Relaxed surfaces of Al2NiO4 (Imma)

Miller indices refer to the conventional cell with roughly a = 5.7 Å, b = 5.7 Å, c = 8.1 Å. A slab's termination, or an adsorbate's site, needn't be the most stable one. Unless it was free, the lattice is the bulk crystal's, which may come from another functional.

A (001) slab (16 Al, 8 Ni and 32 O atoms), relaxed in r2SCAN+U:
56
Lattice="5.6269 0 0 0 5.7348 0 0 0 30.1118" pbc="T T F"
O 0.095 0.053 6.877
O 2.719 0.053 6.877
Al 4.22 0.052 7.542
Al 1.407 0.052 7.929
O 4.22 1.382 8.917
O 4.22 4.458 8.917
Ni 2.856 2.92 8.96
Ni 5.584 2.92 8.96
O 1.407 1.513 9.105
O 1.407 4.326 9.105
Al 4.22 0.052 10.11
O 0.116 0.052 11.027
O 2.697 0.052 11.027
Al 1.407 1.495 10.987
O 0.069 2.92 11.022
O 2.744 2.92 11.022
Al 1.407 4.344 10.987
Al 4.22 2.92 12.091
O 1.407 1.515 12.895
O 1.407 4.324 12.895
Ni 0.016 0.052 13.052
Ni 2.798 0.052 13.052
O 4.22 1.499 13.165
O 4.22 4.34 13.165
Al 1.407 2.92 13.977
O 2.9 2.919 15.02
O 5.541 2.919 15.02
O 2.9 0.052 15.092
O 5.541 0.052 15.092
Al 4.22 1.486 15.056
Al 4.22 4.353 15.056
Al 1.407 0.052 16.135
O 4.22 1.472 16.947
O 4.22 4.366 16.946
Ni 0.016 2.919 17.06
Ni 2.798 2.919 17.06
O 1.407 1.456 17.216
O 1.407 4.383 17.216
Al 4.22 0.052 18.021
O 0.069 0.052 19.09
O 2.744 0.052 19.09
Al 1.407 1.476 19.125
O 0.116 2.919 19.085
O 2.697 2.919 19.085
Al 1.407 4.362 19.125
Al 4.22 2.919 20.001
O 1.407 1.458 21.007
O 1.407 4.38 21.007
Ni 2.856 0.052 21.151
Ni 5.584 0.052 21.151
O 4.22 1.589 21.195
O 4.22 4.248 21.195
Al 1.407 2.919 22.182
Al 4.22 2.919 22.569
O 0.095 2.918 23.235
O 2.719 2.918 23.235

A (001) slab (16 Al, 8 Ni and 32 O atoms, net moment 1.7 μB), relaxed in r2SCAN+U with the first 21 atoms held:
56
Lattice="5.6269 0 0 0 5.7348 0 0 0 29.0726" pbc="T T F"
O 4.22 1.417 11.838
O 4.22 4.318 11.838
Ni 0 2.867 11.968
Ni 2.813 2.867 11.968
O 1.407 1.417 12.099
O 1.407 4.318 12.099
Al 4.22 0 12.914
O 0.086 0 13.953
O 2.728 0 13.953
Al 1.407 1.434 13.985
O 0.086 2.867 14.017
O 2.728 2.867 14.017
Al 1.407 4.301 13.985
Al 4.22 2.867 15.056
O 1.407 1.45 15.871
O 1.407 4.285 15.871
Ni 0 0 16.001
Ni 2.813 0 16.001
O 4.22 1.45 16.132
O 4.22 4.285 16.132
Al 1.407 2.867 16.947
Ni 2.775 0 7.706
O 1.385 1.629 7.708
O 1.385 4.106 7.708
Ni 0.114 0 7.89
O 4.233 1.577 7.973
O 4.233 4.157 7.973
Al 0.057 2.867 8.112
Al 2.722 2.867 8.11
O 5.538 0 9.918
O 2.967 2.867 9.881
O 5.442 2.867 9.889
O 2.915 0 9.968
Al 4.197 1.404 10.018
Al 4.197 4.331 10.018
Al 1.418 0 11.005
O 2.917 0 18.017
O 5.524 0 18.017
Al 4.22 1.435 18.046
O 2.908 2.867 17.983
O 5.533 2.867 17.984
Al 4.22 4.3 18.046
Al 1.407 0 18.999
O 4.22 1.404 19.94
O 4.22 4.331 19.94
O 1.407 1.413 20.031
O 1.407 4.321 20.031
Ni 2.816 2.867 20.064
Ni 5.624 2.867 20.063
Al 4.22 0 21.093
Al 1.407 1.354 21.863
Al 1.407 4.381 21.863
O 0.14 0 22.032
O 2.673 0 22.032
O 0.314 2.867 22.066
O 2.5 2.867 22.065

A (110) slab (24 Al, 12 Ni and 48 O atoms), relaxed in r2SCAN+U:
84
Lattice="8.0343 0 0 0 8.0659 0 0 0 26.0293" pbc="T T F"
O 2.095 3.875 7.817
Ni 0.143 0.036 7.937
O 2.099 0.2 7.915
O 6.427 4.208 7.856
Al 0.411 4.332 7.925
O 6.292 7.82 7.933
O 0.216 2.265 7.981
Ni 4.114 4.091 7.985
O 4.274 6.032 8.04
O 0.08 6.052 8.106
Al 2.135 1.983 8.163
O 3.936 2.177 8.169
Al 6.08 6.083 8.167
Al 3.153 7.16 8.849
Al 6.925 2.89 8.983
O 0.125 4.134 9.814
Ni 6.127 8.052 9.934
O 4.103 0.134 9.97
Al 4.111 2.013 9.976
O 4.203 3.947 10.024
Ni 2.206 4.069 10.004
O 6.275 5.997 10.033
O 2.083 6.109 10.043
Al 0.165 6.159 10.023
O 0.148 8.009 10.003
O 2.169 2.031 10.051
O 6.015 1.998 10.128
Al 5.18 4.998 11.048
Al 1.135 0.967 11.053
O 0.239 6.09 11.935
Ni 4.163 0.01 11.988
O 6.189 0.128 12.016
Al 6.156 2.008 12.041
O 4.221 2.058 11.971
O 6.198 3.899 12.001
Ni 0.167 4.036 11.97
O 2.179 4.18 12.008
Al 2.187 6.075 11.993
O 2.144 7.951 12.037
O 0.075 2.003 12.088
O 4.118 6.029 12.076
Al 3.182 3.095 13.022
Al 7.205 7.128 13.008
O 2.278 6.036 13.941
O 0.174 0.147 14.021
Al 0.165 2.042 14.036
O 6.269 1.997 13.953
O 0.208 3.918 13.993
Ni 6.224 4.043 14.042
O 4.198 4.161 14.013
Al 4.231 6.04 13.988
O 4.189 7.932 14.029
Ni 2.185 0.003 14.059
O 2.114 2.057 14.094
O 6.166 6.091 14.058
Al 5.207 0.965 14.982
Al 1.218 5 14.976
O 4.372 6.03 15.901
Ni 0.146 0.036 16.025
O 4.112 1.964 15.997
O 0.269 2.076 15.986
Al 2.187 2.126 16.006
O 2.205 3.976 16.027
O 0.183 6.064 15.978
O 6.184 7.98 16.006
Ni 4.26 4.019 16.095
O 6.284 4.167 16.059
Al 6.276 6.046 16.053
O 2.227 0.1 16.216
Al 3.461 6.922 17.046
Al 7.234 3.127 17.18
O 2.272 2.019 17.923
Al 4.307 2.05 17.862
Al 0.217 6.016 17.866
O 6.451 6.21 17.86
Ni 6.273 0.057 18.045
O 6.113 1.999 17.989
O 2.136 6.297 18.048
Al 1.942 0.3 18.105
O 4.095 3.787 18.096
Ni 2.21 4.068 18.092
O 0.253 4.232 18.114
O 3.96 0.174 18.173
O 0.258 7.907 18.213

A (010) slab (16 Al, 8 Ni and 32 O atoms), relaxed in r2SCAN+U:
56
Lattice="5.7348 0 0 0 8.0659 0 0 0 25.2337" pbc="T T F"
Ni 2.813 0.163 7.104
O 1.468 1.672 7.33
O 4.098 1.631 7.387
O 4.234 6.728 7.496
O 1.519 6.773 7.537
Al 5.662 2.295 7.908
O 5.648 4.131 7.898
O 2.752 4.246 7.926
Al 0 5.962 8.012
Al 2.774 2.6 8.09
Al 2.884 5.865 8.211
O 5.705 2.051 9.682
O 2.832 2.217 9.825
Ni 2.883 0.315 9.892
Ni 0.022 4.021 9.865
O 0.019 6.071 9.862
O 2.887 6.351 9.942
O 1.42 0.026 11.165
O 4.341 0.024 11.17
Al 0.012 1.118 11.15
Al 2.878 3.252 11.232
O 1.469 4.321 11.209
O 4.292 4.316 11.194
Al 1.438 6.201 11.175
Al 4.327 6.199 11.174
O 0.011 6.241 12.482
O 2.88 6.172 12.534
Ni 2.882 0.151 12.597
Ni 0.01 4.184 12.607
O 0.012 2.139 12.671
O 2.881 2.208 12.723
O 1.423 0.288 13.995
O 4.335 0.283 14.01
Al 1.454 2.168 14.029
Al 4.301 2.166 14.03
O 1.473 4.058 14.039
O 4.287 4.057 14.035
Al 0.014 7.285 13.972
Al 2.881 5.151 14.054
O 2.873 2.038 15.342
O 0.006 2.318 15.263
Ni 0.009 4.348 15.312
Ni 2.87 8.054 15.339
O 0.061 6.251 15.38
O 2.922 6.083 15.522
Al 0.009 1.832 16.993
Al 0.119 6.634 17.115
Al 2.893 1.928 17.192
O 2.981 0.098 17.306
O 0.142 0.214 17.279
Al 2.966 6.327 17.296
O 1.374 2.74 17.667
O 4.394 2.695 17.708
O 4.53 5.664 17.817
O 1.425 5.706 17.875
Ni 0.08 4.196 18.099

A (013) slab (40 Al, 20 Ni and 80 O atoms), relaxed in r2SCAN+U:
140
Lattice="5.7348 0 0 0 18.7086 0 0 0 26.1096" pbc="T T F"
Ni 2.831 16.128 7.09
O 4.238 14.935 7.308
O 1.396 14.994 7.381
O 3.571 4.547 7.46
O 1.064 5.692 7.617
O 5.723 9.968 7.61
O 0.19 0.674 7.728
O 3.119 1.082 7.682
O 2.849 9.775 7.68
Ni 2.833 13.706 7.972
Al 3.077 2.926 8.111
Ni 5.493 4.511 8.151
Al 1.734 0.149 8.321
Al 1.408 8.852 8.302
Al 4.297 8.884 8.32
Al 5.727 11.57 8.268
Al 5.659 15.347 8.275
Al 4.456 18.582 8.339
Al 2.59 5.745 8.351
O 2.82 17.362 8.584
O 2.899 7.55 8.661
O 1.447 12.421 8.709
O 4.274 12.424 8.705
O 5.466 17.059 8.685
O 5.698 7.814 8.839
O 1.55 3.091 8.996
O 4.476 3.034 9.157
Ni 2.857 11.046 9.262
Ni 0.136 1.797 9.534
O 1.409 9.787 9.929
O 4.317 9.814 9.941
O 0.001 14.392 9.867
O 2.881 14.495 9.88
O 4.351 0.473 10.044
O 1.578 0.479 10.061
O 2.873 5.027 10.11
O 5.726 5.075 10.185
Al 2.907 16.307 10.239
Al 5.732 6.857 10.347
Al 1.454 13.274 10.465
Al 4.297 13.266 10.458
Ni 2.874 8.501 10.59
Ni 0.055 17.907 10.58
Al 1.463 3.909 10.683
Al 4.351 3.908 10.758
Al 0.004 10.199 10.92
Al 2.969 0.962 11.03
O 0.01 12.025 10.954
O 2.877 12.096 11.052
O 2.924 2.712 11.318
O 1.417 7.34 11.332
O 4.326 7.344 11.344
O 1.513 16.723 11.255
O 4.291 16.735 11.273
O 0.076 2.721 11.368
Ni 0.029 15.391 11.68
Ni 2.876 6.016 11.842
O 4.311 14.068 12.15
O 1.48 14.07 12.165
O 1.449 4.703 12.446
O 2.875 9.358 12.446
O 0.047 0.006 12.52
O 4.323 4.704 12.465
O 0.005 9.31 12.452
O 2.921 18.7 12.545
Al 2.891 11.162 12.66
Al 0.042 1.796 12.905
Ni 0.016 12.828 12.882
Al 1.439 8.157 13.026
Al 4.307 8.157 13.032
Al 1.481 17.513 13.025
Al 4.349 17.509 13.033
Ni 2.883 3.485 13.176
Al 2.91 14.517 13.153
Al 0.023 5.152 13.397
O 0.054 16.323 13.513
O 2.915 16.308 13.538
O 0.008 6.955 13.612
O 2.873 7.004 13.606
O 1.456 11.609 13.594
O 4.316 11.61 13.612
O 1.443 2.246 13.908
O 4.348 2.244 13.893
Ni 0.009 10.298 14.216
Ni 2.896 0.922 14.378
O 1.458 8.97 14.714
O 4.284 8.974 14.726
O 0.056 13.602 14.74
O 2.943 13.593 14.69
O 1.424 18.288 14.785
O 4.38 18.299 14.802
O 0.009 4.218 15.006
Al 0.102 15.352 15.028
O 2.878 4.289 15.104
Al 2.871 6.115 15.138
Al 1.484 12.406 15.3
Al 4.33 12.405 15.375
Ni 0.006 7.813 15.468
Ni 2.922 17.115 15.477
Al 1.43 3.047 15.599
Al 4.321 3.04 15.592
Al 2.865 9.457 15.711
Al 0.039 0.007 15.819
O 2.859 11.239 15.873
O 0.006 11.286 15.948
O 1.484 15.84 16.015
O 4.445 15.834 15.996
O 1.449 6.499 16.117
O 4.276 6.527 16.129
O 0.014 1.819 16.177
O 2.869 1.922 16.191
Ni 3.004 14.516 16.525
Ni 5.725 5.268 16.796
O 1.609 13.28 16.901
O 4.418 13.224 17.061
O 2.83 8.5 17.219
O 4.314 3.893 17.349
O 1.407 3.889 17.353
O 0.031 8.764 17.397
O 2.598 17.963 17.373
O 5.688 17.661 17.473
Al 1.429 7.43 17.738
Al 5.456 10.569 17.707
Al 4.602 16.164 17.737
Al 1.589 16.44 17.719
Al 2.791 0.967 17.783
Al 2.859 4.744 17.79
Al 4.275 7.462 17.755
Ni 2.624 11.801 17.908
Al 0.21 13.388 17.947
Ni 5.7 2.608 18.086
O 3.058 15.641 18.331
O 2.855 6.346 18.448
O 5.717 6.539 18.378
O 3.931 10.621 18.441
O 0.252 15.232 18.377
O 0.703 11.767 18.598
O 4.263 1.32 18.677
O 1.37 1.379 18.75
Ni 5.698 0.186 18.968
